Relaxed crystal structures

TiV3MoAs4 (Cm), relaxed in PBEsol:
{"group": "Im", "cell": {"a": 9.316, "b": 3.234, "c": 9.379, "beta": 89.16}, "sites": [["V", "2a", 0, 0, 0], ["Mo", "2a", 0.3095, 0, 0.3801], ["V", "2a", 0.6282, 0, 0.3137], ["Ti", "2a", 0.6988, 0, 0.6317], ["V", "2a", 0.376, 0, 0.6931], ["As", "2a", 0.0498, 0, 0.284], ["As", "2a", 0.7137, 0, 0.0658], ["As", "2a", 0.952, 0, 0.7162], ["As", "2a", 0.2833, 0, 0.9402]]}
